Relaxed structures from a DFT study of a Ge dangling bond (backed by two Ge and one O) near the interface of SiO2 on Ge(001)

They can include metastable forms and reference structures, such as a clean host or a free molecule. Learned potentials proposed many of the starting structures, and made any amorphous part.

A reaction's end (Ge96H5O71Si30, charge +1), relaxed in r2SCAN:
202
Lattice="11.3532 0 0 0 11.3532 0 -0.0758 -0.4005 28.642" pbc="T T T"
O 11.347 5.687 0.361
O 5.652 11.208 0.364
Ge 9.826 10.111 0.651
Ge 6.946 6.863 0.804
Ge 10.28 4.371 0.881
Ge 6.702 1.11 1.043
Ge 3.653 3.688 1.044
Ge 4.512 10.039 1.034
Ge 2.01 1.843 1.102
Ge 1.143 6.785 1.145
Ge 8.444 5.462 2.158
Ge 11.178 8.571 2.154
Ge 0.062 2.733 2.294
Ge 5.658 8.333 2.309
Ge 8.441 11.273 2.281
Ge 5.47 2.724 2.358
Ge 2.715 5.46 2.429
Ge 2.866 11.286 2.365
Ge 9.829 7.016 3.584
Ge 1.34 9.833 3.641
Ge 9.906 1.324 3.66
Ge 7.035 4.106 3.656
Ge 4.199 6.933 3.707
Ge 7.099 9.77 3.717
Ge 4.234 1.264 3.874
Ge 1.33 4.108 3.88
Ge 8.466 2.712 5.092
Ge 5.648 5.535 5.11
Ge 11.232 5.612 5.11
Ge 2.755 8.388 5.074
Ge 8.485 8.357 5.13
Ge 11.307 11.241 5.098
Ge 2.784 2.685 5.235
Ge 5.677 11.175 5.176
Ge 9.847 4.164 6.526
Ge 1.349 6.983 6.535
Ge 7.044 6.957 6.54
Ge 4.183 9.776 6.532
Ge 9.905 9.798 6.528
Ge 1.342 1.271 6.583
Ge 7.085 1.279 6.553
Ge 4.235 4.13 6.568
Ge 11.283 2.739 7.934
Ge 2.788 5.552 7.946
Ge 5.61 8.362 7.937
Ge 5.648 2.696 7.972
Ge 8.446 5.55 7.974
Ge 11.308 8.397 7.978
Ge 2.776 11.201 7.963
Ge 8.488 11.206 7.956
Ge 9.89 1.307 9.345
Ge 4.208 1.264 9.373
Ge 1.375 4.122 9.37
Ge 7.053 4.125 9.398
Ge 4.209 6.958 9.373
Ge 9.878 6.963 9.393
Ge 1.367 9.811 9.406
Ge 7.03 9.783 9.35
Ge 11.293 -0.081 10.781
Ge 2.79 2.682 10.792
Ge 8.477 2.685 10.78
Ge 5.619 5.537 10.798
Ge 11.32 5.541 10.794
Ge 2.81 8.387 10.781
Ge 8.436 8.388 10.796
Ge 5.62 11.187 10.785
Ge 1.368 1.281 12.247
Ge 7.057 1.251 12.177
Ge 4.224 4.091 12.205
Ge 9.915 4.076 12.193
Ge 1.4 6.984 12.182
Ge 7.012 6.971 12.235
Ge 4.206 9.785 12.239
Ge 9.838 9.875 12.166
Ge 8.484 5.508 13.549
Ge 11.31 8.49 13.487
Ge 5.654 2.628 13.598
Ge 2.819 5.533 13.585
Ge 2.757 -0.177 13.662
Ge 8.415 -0.127 13.677
Ge -0.029 2.704 13.695
Ge 5.587 8.375 13.707
Ge 9.941 6.993 14.805
Ge 4.178 1.26 15.031
Ge 7.072 4.082 14.977
Ge 9.907 1.223 15.121
Ge 1.363 4.221 15.067
Ge 4.15 6.945 15.115
Ge 1.365 9.735 15.101
Ge 7.007 9.788 15.141
Ge 0.389 6.181 16.199
Ge 3.058 2.999 16.302
Ge 8.824 3.03 16.318
Ge 8.716 8.457 16.275
Ge 5.505 5.306 16.353
Ge 2.249 7.843 16.369
Ge 5.541 -0.12 16.509
Ge 11.052 10.883 16.51
H 9.85 4.073 16.764
O 4.286 4.142 16.895
O 9.964 9.544 16.87
O 6.586 1.078 17.361
O 10.833 6.041 17.739
O 2.438 2.342 17.841
O 6.512 5.656 17.795
O 8.262 7.678 17.786
H 2.527 8.187 17.829
O 4.644 10.443 17.843
O 5.668 8.038 18.133
O 11.296 0.014 18.211
O 8.384 2.576 18.21
Si 6.941 7.073 18.467
Si 6.908 1.881 18.7
O 1.183 4.47 18.763
H 9.007 2.868 18.897
Si 5.17 9.353 18.929
O 5.909 3.06 19.048
Si 2.208 3.284 19.13
Si 0.102 5.595 19.161
O 8.938 10.678 19.324
Si 10.55 10.756 19.52
O 3.551 4.019 19.612
O 6.446 9.906 19.732
O 0.775 6.875 19.883
O 11.019 9.259 19.89
O 7.147 1.039 20.029
O 4.038 8.913 19.971
O 10.296 4.93 20.07
O 7.283 7.016 20.07
Si 5.027 3.814 20.166
Si 7.623 10.851 20.236
O 1.669 2.406 20.375
O 5.563 5.275 20.496
O 10.857 0.403 20.755
Si 0.47 8.197 20.773
O 9.541 2.655 21.115
Si 6.862 5.908 21.185
Si 9.539 4.276 21.336
O 8.015 4.778 21.297
O 1.834 8.902 21.286
Si 3.377 8.427 21.358
O 3.351 6.802 21.477
O 5.032 3.006 21.563
O 1.673 4.577 21.826
O 7.891 10.595 21.794
Si 10.425 1.482 21.865
Si 1.614 2.932 21.913
O 11.04 7.691 22.103
O 0.321 2.229 22.549
Si 2.656 5.725 22.479
O 4.16 9.111 22.595
O 10.284 4.617 22.722
O 6.472 6.42 22.675
O 2.844 2.47 22.836
Si 4.224 3.305 22.943
O 9.637 0.729 23.053
Si 8.173 0.066 23.165
O 3.857 4.873 23.17
O 7.14 1.292 23.346
O 1.749 6.605 23.485
O 4.816 0.175 23.56
Si 0.345 7.428 23.571
Si 4.328 10.031 23.922
O 5.113 2.754 24.146
O 8.314 5.368 24.14
Si 5.782 1.288 24.22
Si 9.898 5.165 24.2
Si 7.047 6.342 24.205
O 0.601 8.867 24.24
O 7.979 10.389 24.386
O 10.668 6.558 24.45
O 7.529 7.827 24.581
O 2.889 10.19 24.619
O 5.487 9.421 24.886
Si 7.083 9.27 25.143
Si 1.609 9.509 25.317
O 10.218 4.138 25.405
O 6.119 5.736 25.405
O 6.099 1.008 25.786
O 8.301 2.439 26.051
O 0.78 10.582 26.208
O 2.179 8.316 26.252
Si 9.202 3.681 26.589
H 9.637 7.972 26.618
O 7.484 9.318 26.718
Si 6.883 2.05 26.754
O 6.012 3.433 26.845
Si 6.532 4.974 26.803
O 8.165 4.908 26.932
Si 8.639 8.526 27.558
Si 2.437 8.354 27.842
Si 0.803 10.859 27.81
O 9.948 3.228 27.938
O 1.675 0.841 28.075
O 5.933 5.736 28.109
O 7.223 1.452 28.199
O 3.944 8.818 28.18
H 3.926 3.64 28.25
O 2.088 6.91 28.439
O 8.052 7.399 28.533
O 1.454 9.505 28.48
O 10.74 -0.318 28.568

A reaction's end (Ge96H5O71Si30, charge +1), relaxed in r2SCAN:
202
Lattice="11.3532 0 0 0 11.3532 0 -0.0758 -0.4005 28.642" pbc="T T T"
O 11.331 5.695 0.367
O 5.641 11.215 0.368
Ge 9.825 10.114 0.647
Ge 6.934 6.861 0.807
Ge 10.27 4.375 0.891
Ge 3.642 3.69 1.044
Ge 4.506 10.042 1.043
Ge 6.694 1.111 1.054
Ge 1.999 1.844 1.097
Ge 1.135 6.79 1.142
Ge 8.428 5.462 2.163
Ge 11.172 8.575 2.153
Ge 0.053 2.735 2.296
Ge 5.65 8.335 2.315
Ge 8.437 11.273 2.28
Ge 5.457 2.728 2.361
Ge 2.705 5.464 2.427
Ge 2.854 11.29 2.365
Ge 9.816 7.021 3.581
Ge 1.329 9.838 3.644
Ge 9.896 1.328 3.662
Ge 7.02 4.109 3.662
Ge 4.187 6.938 3.709
Ge 7.092 9.773 3.719
Ge 4.221 1.268 3.876
Ge 1.319 4.113 3.88
Ge 8.453 2.716 5.093
Ge 5.633 5.54 5.114
Ge 11.219 5.617 5.109
Ge 2.743 8.393 5.075
Ge 8.475 8.36 5.133
Ge 11.295 11.246 5.1
Ge 2.772 2.69 5.237
Ge 5.666 11.179 5.175
Ge 9.831 4.171 6.526
Ge 1.333 6.99 6.535
Ge 7.031 6.963 6.542
Ge 4.17 9.783 6.531
Ge 9.893 9.803 6.53
Ge 1.329 1.277 6.584
Ge 7.07 1.285 6.554
Ge 4.22 4.136 6.57
Ge 11.268 2.746 7.933
Ge 2.769 5.559 7.946
Ge 5.596 8.37 7.936
Ge 5.632 2.702 7.972
Ge 8.431 5.555 7.976
Ge 11.294 8.402 7.981
Ge 2.761 11.207 7.965
Ge 8.474 11.213 7.955
Ge 9.877 1.313 9.344
Ge 7.014 9.795 9.348
Ge 4.191 1.273 9.373
Ge 1.353 4.133 9.371
Ge 7.036 4.128 9.4
Ge 4.192 6.966 9.368
Ge 9.86 6.969 9.395
Ge 1.351 9.817 9.409
Ge 11.279 -0.071 10.784
Ge 2.768 2.692 10.789
Ge 8.463 2.688 10.779
Ge 5.599 5.546 10.794
Ge 11.295 5.543 10.801
Ge 2.796 8.393 10.781
Ge 8.419 8.401 10.791
Ge 5.605 11.199 10.784
Ge 7.046 1.255 12.178
Ge 4.201 4.099 12.2
Ge 9.89 4.076 12.203
Ge 1.379 6.991 12.179
Ge 6.997 6.982 12.222
Ge 4.192 9.796 12.236
Ge 9.815 9.889 12.167
Ge 1.348 1.299 12.251
Ge 8.436 5.502 13.543
Ge 11.298 8.509 13.48
Ge 5.657 2.659 13.586
Ge 2.801 5.547 13.586
Ge 2.744 -0.162 13.655
Ge 8.398 -0.12 13.692
Ge 11.271 2.677 13.71
Ge 5.577 8.383 13.697
Ge 9.895 7.011 14.767
Ge 4.213 1.251 15.005
Ge 7.071 4.074 15
Ge 1.327 4.214 15.051
Ge 4.14 6.96 15.105
Ge 1.332 9.782 15.099
Ge 6.978 9.791 15.149
Ge 9.827 1.26 15.164
Ge 0.376 6.253 16.146
Ge 3.079 2.995 16.24
Ge 5.479 5.311 16.34
Ge 2.249 7.895 16.345
Ge 8.699 8.459 16.273
Ge 8.779 3.059 16.425
Ge 5.543 -0.109 16.537
Ge 10.999 10.905 16.511
H 9.873 4.12 16.572
O 4.196 4.205 16.899
O 9.988 9.499 16.866
O 6.635 1.004 17.379
H 1.089 4.362 17.699
O 10.886 6.019 17.747
O 2.428 2.326 17.802
O 6.416 5.687 17.814
O 8.287 7.594 17.756
H 2.499 8.186 17.823
O 4.586 10.46 17.839
O 8.368 2.742 18.135
O 5.734 8.135 18.104
O 11.285 -0.002 18.219
Si 6.93 7.087 18.453
Si 7.047 1.95 18.626
O 1.224 4.442 18.671
Si 5.172 9.404 18.93
O 5.864 2.981 18.995
Si 2.304 3.162 19.148
Si 0.066 5.655 19.2
O 8.942 10.583 19.339
Si 10.544 10.737 19.529
O 3.567 3.972 19.654
O 6.393 10.028 19.756
O 0.833 6.868 19.9
O 11.07 9.246 19.888
O 7.295 1.12 19.983
O 4.062 8.873 19.96
O 10.413 4.859 20.123
O 7.249 7.036 20.061
Si 5.087 3.754 20.153
Si 7.635 10.916 20.225
O 1.623 2.394 20.364
O 5.6 5.22 20.487
O 10.844 0.375 20.774
Si 0.513 8.21 20.795
O 9.528 2.62 21.234
Si 6.879 5.902 21.169
O 8.075 4.821 21.267
O 1.878 8.897 21.31
Si 9.559 4.229 21.359
Si 3.419 8.406 21.36
O 3.368 6.779 21.476
O 5.081 2.962 21.561
O 1.69 4.553 21.798
O 7.885 10.64 21.788
Si 10.429 1.44 21.909
Si 1.615 2.911 21.922
O 11.072 7.674 22.101
Si 2.674 5.698 22.473
O 0.35 2.184 22.569
O 4.206 9.086 22.595
O 10.314 4.618 22.734
O 6.476 6.395 22.662
O 2.874 2.437 22.79
Si 4.255 3.272 22.925
O 9.677 0.666 23.108
Si 8.185 0.056 23.181
O 3.871 4.836 23.151
O 7.18 1.303 23.389
O 1.757 6.562 23.484
O 4.864 0.15 23.561
Si 0.364 7.405 23.578
Si 4.354 10.013 23.922
O 8.321 5.351 24.131
Si 5.808 1.273 24.237
O 5.115 2.729 24.15
Si 9.906 5.157 24.206
Si 7.051 6.321 24.193
O 0.63 8.847 24.233
O 7.964 10.364 24.384
O 10.674 6.554 24.457
O 7.53 7.804 24.573
O 2.902 10.186 24.591
O 5.485 9.39 24.909
Si 7.083 9.242 25.148
Si 1.632 9.506 25.307
O 10.222 4.136 25.416
O 6.118 5.715 25.39
O 6.1 1.001 25.808
O 8.299 2.439 26.063
O 2.207 8.321 26.245
O 0.798 10.581 26.192
Si 9.2 3.683 26.597
H 9.642 7.941 26.633
O 7.488 9.287 26.721
Si 6.883 2.049 26.77
Si 6.529 4.973 26.799
O 6.011 3.432 26.855
O 8.163 4.912 26.93
Si 8.646 8.508 27.568
Si 2.44 8.352 27.841
Si 0.803 10.859 27.796
O 9.941 3.23 27.948
O 1.669 0.843 28.068
O 5.93 5.752 28.094
O 7.225 1.457 28.216
O 3.944 8.809 28.194
H 3.917 3.643 28.25
O 2.071 6.909 28.426
O 10.735 -0.323 28.543
O 1.454 9.506 28.468
O 8.062 7.397 28.564

A reaction's end (Ge96H5O71Si30, charge +1), relaxed in r2SCAN:
202
Lattice="11.3532 0 0 0 11.3532 0 -0.0758 -0.4005 28.642" pbc="T T T"
O 11.319 5.682 0.369
O 5.629 11.2 0.369
Ge 9.823 10.107 0.633
Ge 6.92 6.857 0.805
Ge 10.259 4.36 0.887
Ge 6.683 1.1 1.047
Ge 3.637 3.678 1.044
Ge 4.496 10.028 1.047
Ge 1.993 1.836 1.103
Ge 1.125 6.781 1.132
Ge 11.16 8.564 2.146
Ge 8.418 5.451 2.156
Ge 0.042 2.722 2.297
Ge 5.637 8.32 2.32
Ge 8.428 11.257 2.269
Ge 5.448 2.711 2.362
Ge 2.695 5.454 2.42
Ge 2.843 11.277 2.367
Ge 9.807 7.007 3.576
Ge 1.317 9.822 3.641
Ge 9.882 1.309 3.657
Ge 7.01 4.095 3.657
Ge 4.173 6.921 3.71
Ge 7.085 9.759 3.715
Ge 4.211 1.253 3.877
Ge 1.31 4.102 3.875
Ge 8.437 2.695 5.088
Ge 5.62 5.521 5.112
Ge 11.207 5.601 5.105
Ge 8.465 8.343 5.128
Ge 2.727 8.374 5.075
Ge 11.281 11.227 5.097
Ge 2.759 2.675 5.234
Ge 5.656 11.162 5.173
Ge 9.818 4.148 6.515
Ge 7.018 6.945 6.535
Ge 1.32 6.969 6.537
Ge 4.159 9.763 6.525
Ge 9.88 9.783 6.529
Ge 1.315 1.259 6.579
Ge 7.056 1.264 6.559
Ge 4.207 4.118 6.57
Ge 11.248 2.723 7.926
Ge 2.756 5.537 7.949
Ge 5.581 8.349 7.931
Ge 5.613 2.681 7.976
Ge 8.416 5.53 7.964
Ge 11.278 8.381 7.982
Ge 2.749 11.185 7.956
Ge 8.461 11.187 7.96
Ge 9.865 1.289 9.345
Ge 4.168 1.248 9.376
Ge 1.332 4.104 9.365
Ge 7.022 4.111 9.394
Ge 4.181 6.948 9.368
Ge 9.843 6.937 9.387
Ge 1.344 9.796 9.403
Ge 6.998 9.763 9.351
Ge 11.271 -0.099 10.781
Ge 2.728 2.655 10.79
Ge 8.445 2.667 10.773
Ge 5.587 5.525 10.793
Ge 11.284 5.521 10.794
Ge 2.782 8.373 10.781
Ge 8.396 8.35 10.791
Ge 5.588 11.172 10.782
Ge 9.816 9.832 12.137
Ge 7.026 1.238 12.172
Ge 4.162 4.082 12.168
Ge 9.874 4.052 12.195
Ge 1.367 6.966 12.176
Ge 4.177 9.777 12.24
Ge 1.32 1.261 12.282
Ge 6.977 6.944 12.252
Ge 11.285 8.469 13.486
Ge 8.401 -0.171 13.637
Ge 5.594 2.635 13.551
Ge 2.776 5.512 13.575
Ge 8.458 5.478 13.565
Ge 11.261 2.694 13.725
Ge 5.548 8.363 13.712
Ge 2.735 11.158 13.683
Ge 9.92 6.967 14.803
Ge 4.16 1.275 15.031
Ge 6.99 4.078 14.96
Ge 9.88 1.145 15.13
Ge 1.327 4.2 15.067
Ge 4.096 6.935 15.102
Ge 1.342 9.706 15.11
Ge 7.009 9.763 15.128
Ge 0.336 6.13 16.218
Ge 8.207 2.451 16.334
Ge 3.027 3 16.315
Ge 8.714 8.432 16.274
Ge 5.44 5.318 16.353
Ge 2.199 7.803 16.378
Ge 5.607 -0.063 16.474
Ge 11.052 10.836 16.551
O 4.217 4.172 16.917
O 9.965 9.496 16.896
O 6.785 1.249 17.189
H 11.267 2.628 17.491
O 10.78 5.935 17.739
O 6.397 5.713 17.799
O 8.258 7.623 17.76
H 2.518 8.167 17.826
O 2.436 2.347 17.86
H 10.668 2.864 17.863
O 4.805 10.634 17.922
O 8.395 2.801 18.093
O 5.707 8.165 18.099
O 0.012 -0.055 18.239
Si 6.906 7.108 18.454
Si 7.07 2.047 18.674
O 1.343 4.601 18.724
O 5.891 3.056 18.994
Si 5.238 9.447 18.963
Si 2.218 3.316 19.136
Si 0.135 5.581 19.153
O 8.974 10.73 19.302
Si 10.578 10.777 19.566
O 3.578 3.928 19.72
O 0.751 6.922 19.815
O 6.503 9.923 19.823
O 7.178 1.079 19.925
O 4.064 8.979 19.948
O 10.973 9.27 19.97
O 10.442 4.846 20.12
O 7.242 7.054 20.054
Si 5.086 3.781 20.183
Si 7.676 10.921 20.232
O 1.545 2.484 20.343
O 5.602 5.254 20.488
O 10.88 0.416 20.804
Si 0.477 8.194 20.775
O 9.517 2.626 21.244
O 8.087 4.833 21.25
Si 6.893 5.915 21.165
O 1.851 8.912 21.248
Si 9.581 4.246 21.34
Si 3.397 8.452 21.326
O 3.38 6.824 21.438
O 5.185 2.99 21.587
O 1.687 4.617 21.845
O 7.964 10.717 21.789
Si 10.46 1.486 21.937
Si 1.615 2.972 21.893
O 11.103 7.636 22.114
Si 2.711 5.744 22.462
O 0.372 2.24 22.594
O 4.17 9.126 22.576
O 2.907 2.477 22.71
O 10.311 4.62 22.735
O 6.506 6.412 22.662
Si 4.282 3.301 22.905
O 3.919 4.873 23.114
Si 8.219 0.111 23.205
O 9.709 0.722 23.151
O 7.185 1.335 23.4
O 4.866 0.171 23.543
O 1.842 6.631 23.502
Si 0.411 7.406 23.584
Si 4.345 10.039 23.906
Si 5.8 1.295 24.232
O 5.095 2.744 24.161
Si 9.937 5.16 24.208
O 8.356 5.393 24.155
Si 7.075 6.344 24.193
O 0.63 8.864 24.231
O 7.972 10.394 24.382
O 10.751 6.529 24.476
O 7.536 7.834 24.57
O 2.905 10.215 24.602
O 5.486 9.412 24.882
Si 7.082 9.271 25.134
Si 1.633 9.522 25.302
O 10.225 4.127 25.42
O 6.14 5.731 25.387
O 6.089 1.007 25.804
O 8.293 2.437 26.064
O 2.21 8.335 26.24
O 0.793 10.586 26.196
Si 9.2 3.677 26.594
H 9.605 7.916 26.625
O 7.479 9.31 26.713
Si 6.873 2.053 26.765
O 6.008 3.44 26.85
Si 6.535 4.978 26.793
O 8.167 4.908 26.944
Si 8.624 8.512 27.557
Si 2.431 8.347 27.835
Si 0.803 10.858 27.798
O 9.937 3.214 27.948
O 1.671 0.84 28.073
O 5.926 5.753 28.088
O 7.205 1.457 28.214
O 3.937 8.785 28.206
H 3.917 3.625 28.25
O 2.046 6.902 28.409
O 1.452 9.503 28.471
O 10.739 -0.322 28.555
O 8.029 7.43 28.581

A reaction's end (Ge96H5O71Si30, charge +1), relaxed in r2SCAN:
202
Lattice="11.3532 0 0 0 11.3532 0 -0.0758 -0.4005 28.642" pbc="T T T"
O 0.002 5.697 0.353
O 5.659 11.221 0.373
Ge 9.823 10.12 0.647
Ge 10.289 4.373 0.85
Ge 6.964 6.859 0.793
Ge 3.659 3.697 1.049
Ge 6.708 1.118 1.061
Ge 2.02 1.85 1.109
Ge 1.147 6.793 1.144
Ge 4.527 10.05 1.056
Ge 8.449 5.453 2.15
Ge 11.179 8.579 2.15
Ge 0.064 2.742 2.285
Ge 5.678 8.336 2.309
Ge 8.449 11.281 2.289
Ge 5.472 2.735 2.367
Ge 2.72 5.471 2.43
Ge 2.872 11.295 2.376
Ge 9.829 7.02 3.577
Ge 1.34 9.842 3.644
Ge 9.913 1.337 3.663
Ge 7.039 4.114 3.663
Ge 4.207 6.944 3.706
Ge 7.108 9.777 3.724
Ge 4.237 1.276 3.884
Ge 1.328 4.12 3.877
Ge 8.47 2.722 5.097
Ge 5.651 5.547 5.115
Ge 11.234 5.624 5.11
Ge 2.759 8.399 5.075
Ge 8.492 8.362 5.134
Ge 11.311 11.253 5.103
Ge 2.783 2.699 5.238
Ge 5.682 11.185 5.181
Ge 9.848 4.179 6.529
Ge 1.35 6.995 6.537
Ge 7.045 6.97 6.545
Ge 4.184 9.79 6.535
Ge 9.908 9.809 6.533
Ge 1.344 1.285 6.588
Ge 7.088 1.292 6.56
Ge 4.234 4.144 6.572
Ge 11.284 2.754 7.939
Ge 5.611 8.379 7.941
Ge 5.646 2.71 7.976
Ge 2.785 5.567 7.952
Ge 8.447 5.564 7.979
Ge 11.31 8.41 7.984
Ge 2.777 11.216 7.968
Ge 8.492 11.22 7.963
Ge 4.207 1.28 9.38
Ge 9.895 1.322 9.353
Ge 1.369 4.139 9.38
Ge 7.052 4.139 9.401
Ge 4.207 6.978 9.374
Ge 9.874 6.979 9.4
Ge 1.368 9.827 9.411
Ge 7.029 9.803 9.356
Ge 5.621 -0.145 10.794
Ge 11.299 -0.064 10.791
Ge 2.785 2.697 10.798
Ge 8.476 2.698 10.785
Ge 5.618 5.558 10.796
Ge 11.309 5.554 10.806
Ge 2.812 8.409 10.787
Ge 8.434 8.41 10.801
Ge 7.06 1.267 12.189
Ge 4.225 4.109 12.198
Ge 9.901 4.088 12.209
Ge 1.394 7.007 12.18
Ge 7.008 6.994 12.235
Ge 9.834 9.9 12.175
Ge 1.37 1.298 12.265
Ge 4.206 9.809 12.251
Ge 11.314 8.52 13.492
Ge 5.665 2.667 13.596
Ge 8.453 5.519 13.554
Ge 2.813 5.55 13.57
Ge 2.772 -0.15 13.689
Ge 8.415 -0.11 13.7
Ge 11.294 2.691 13.707
Ge 5.586 8.397 13.715
Ge 9.921 7.016 14.781
Ge 4.221 1.292 15.044
Ge 7.075 4.092 15.006
Ge 1.355 4.218 15.033
Ge 4.137 6.963 15.102
Ge 1.353 9.777 15.12
Ge 9.858 1.265 15.17
Ge 6.995 9.81 15.165
Ge 0.385 6.188 16.138
Ge 3.056 3.022 16.281
Ge 5.47 5.318 16.344
Ge 8.719 8.472 16.276
Ge 8.798 3.072 16.411
Ge 2.232 7.86 16.354
H 9.895 4.132 16.549
Ge 11.025 10.915 16.53
Ge 5.596 -0.049 16.557
O 4.212 4.209 16.935
O 9.993 9.525 16.876
O 6.732 1.07 17.372
O 10.845 6.02 17.723
O 2.402 2.319 17.796
O 6.433 5.725 17.796
O 8.296 7.634 17.774
H 2.495 8.153 17.832
O 4.64 10.53 17.871
O 5.743 8.178 18.134
O 8.445 2.835 18.194
O 11.267 0.005 18.25
Si 6.935 7.12 18.45
Si 7.103 2.001 18.643
O 1.245 4.473 18.778
O 5.924 3.03 19
Si 5.165 9.442 18.958
Si 2.201 3.205 19.117
Si 0.126 5.549 19.098
H 9.67 4.115 19.172
O 8.906 10.58 19.337
Si 10.51 10.715 19.533
O 3.546 3.841 19.698
O 6.356 10.055 19.84
O 10.177 4.625 19.862
O 4.023 8.888 19.949
O 11.008 9.209 19.867
O 7.32 1.148 19.991
Si 5.072 3.745 20.146
O 0.57 6.737 20.05
O 7.257 7.023 20.061
Si 7.623 10.937 20.248
O 1.532 2.362 20.321
O 5.527 5.252 20.434
O 10.799 0.323 20.813
Si 0.394 8.173 20.819
Si 6.808 5.896 21.137
O 7.98 4.756 21.224
O 9.47 2.553 21.313
Si 3.362 8.377 21.327
O 1.807 8.817 21.257
Si 9.432 4.145 21.396
O 3.332 6.746 21.438
O 5.174 3.007 21.585
O 1.639 4.516 21.808
O 7.908 10.671 21.806
Si 1.603 2.869 21.866
Si 10.431 1.381 21.965
O 10.965 7.763 22.175
Si 2.629 5.672 22.442
O 0.344 2.167 22.577
O 10.299 4.704 22.614
O 6.439 6.375 22.64
O 4.128 9.061 22.577
O 2.899 2.392 22.678
Si 4.25 3.257 22.897
O 3.824 4.812 23.135
Si 8.178 0.054 23.22
O 9.684 0.64 23.184
O 7.178 1.308 23.419
O 1.713 6.571 23.43
O 4.885 0.108 23.547
Si 0.336 7.425 23.596
Si 4.333 9.984 23.901
O 8.313 5.336 24.049
Si 9.898 5.157 24.15
Si 5.787 1.256 24.243
O 5.06 2.694 24.152
Si 7.038 6.303 24.161
O 0.622 8.842 24.282
O 7.928 10.347 24.401
O 10.671 6.529 24.466
O 7.528 7.781 24.544
O 2.894 10.198 24.587
O 5.458 9.33 24.878
Si 7.055 9.204 25.141
O 10.201 4.073 25.303
Si 1.641 9.515 25.329
O 6.123 5.687 25.36
O 6.081 0.989 25.816
O 8.304 2.402 26.049
O 0.809 10.592 26.209
O 2.234 8.335 26.26
Si 9.215 3.655 26.538
H 9.657 7.989 26.609
O 7.45 9.234 26.717
Si 6.888 2.031 26.767
O 6.031 3.423 26.847
Si 6.553 4.961 26.774
O 8.19 4.899 26.855
Si 8.649 8.509 27.559
Si 0.815 10.866 27.813
O 9.989 3.251 27.885
Si 2.46 8.362 27.856
O 1.681 0.85 28.08
O 5.972 5.753 28.067
O 7.24 1.453 28.215
O 3.963 8.818 28.206
H 3.935 3.647 28.254
O 2.091 6.917 28.434
O 8.118 7.36 28.544
O 1.468 9.513 28.482
O 10.742 -0.319 28.551
